Relaxed structures: Pbam Ca2SnO4(101) on P212121 Ag2GeO3(001)

1 cell of Ca2SnO4(101) on 2 of Ag2GeO3(001), with [10-1] along [010]; the film is strained by +4.8% and −3.9% in the plane and +0.0% along its normal. The learned potential PET-MAD placed the film on the substrate, for up to three pairs of terminations. DFT then relaxed up to 6 Å on each side of the interface, with the rest of the substrate held and the rest of the film rigid, and the same atoms of each slab alone.

The strained slab of Pbam Ca2SnO4(101) alone (26 Ca, 52 O and 13 Sn atoms), relaxed in r2SCAN+rVV10:
91
Lattice="0 6.9306 0 -9.3033 0 0 0 0 32" pbc="T T F"
O -1.946 2.134 7.133
O -0.683 6.134 7.265
Ca -8.047 5.271 7.392
Ca -2.115 4.389 7.647
Sn -0.349 1.17 7.689
O -7.709 0.657 7.779
O -8.882 3.256 8.247
O -4.516 3.628 8.382
O -3.168 6.284 8.557
Ca -6.569 2.49 8.681
Ca -3.258 1.702 8.981
O -6.77 5.014 9.224
Sn -4.836 5.49 9.173
O -5.413 0.632 9.72
O -0.674 1.061 9.725
O -2.028 3.762 9.89
Ca -7.8 0.01 10.145
Sn -0.189 3.086 10.306
Ca -1.886 6.104 10.512
O -7.645 2.373 10.714
O -9.024 5.054 11.086
O -4.45 5.32 11.167
O -3.053 1.113 11.324
Ca -6.608 4.3 11.564
Sn -4.893 0.468 11.779
Ca -3.142 3.456 11.922
O -6.742 6.694 12.155
O -0.689 2.786 12.392
O -5.351 2.449 12.503
O -2.075 5.459 12.772
Ca -7.83 1.713 12.949
Sn -0.228 4.766 13.16
Ca -1.927 0.891 13.37
O -7.682 4.077 13.549
O -4.408 0.154 13.817
O -9.06 6.757 13.921
O -3.035 2.835 14.19
Ca -6.574 6.033 14.374
Sn -4.879 2.148 14.58
Ca -3.186 5.195 14.785
O -6.724 1.46 14.968
O -0.697 4.47 15.239
O -5.351 4.142 15.342
O -2.075 0.221 15.611
Ca -7.83 3.406 15.789
Sn -0.228 6.458 16
Ca -1.927 2.584 16.21
O -7.682 5.77 16.389
O -4.408 1.847 16.657
O -9.06 1.519 16.761
O -3.035 4.528 17.03
Ca -6.574 0.795 17.213
Sn -4.879 3.841 17.42
Ca -3.186 6.888 17.624
O -6.724 3.154 17.808
O -0.697 6.162 18.079
O -5.351 5.835 18.182
O -2.075 1.914 18.451
Ca -7.83 5.099 18.628
Sn -0.228 1.221 18.84
Ca -1.927 4.277 19.049
O -7.682 0.533 19.228
O -4.408 3.54 19.497
O -9.06 3.212 19.601
O -3.016 6.223 19.839
Ca -6.613 2.537 20.079
Sn -4.863 5.523 20.222
Ca -3.151 1.688 20.434
O -6.703 4.879 20.674
O -5.304 0.669 20.822
O -0.736 0.937 20.903
O -2.111 3.614 21.284
Ca -7.88 6.816 21.485
Sn -0.263 2.905 21.692
Ca -1.953 5.975 21.85
O -7.73 2.225 22.106
O -9.088 4.928 22.265
O -4.341 5.356 22.277
Sn -4.923 0.506 22.822
O -2.983 0.973 22.77
Ca -6.491 4.29 23.022
Ca -3.187 3.493 23.322
O -6.593 6.631 23.436
O -5.237 2.362 23.624
O -0.874 2.731 23.749
O -2.056 5.324 24.225
Sn -0.106 4.817 24.311
Ca -7.643 1.596 24.364
Ca -1.716 0.712 24.612
O -9.079 6.788 24.734
O -7.81 3.85 24.864
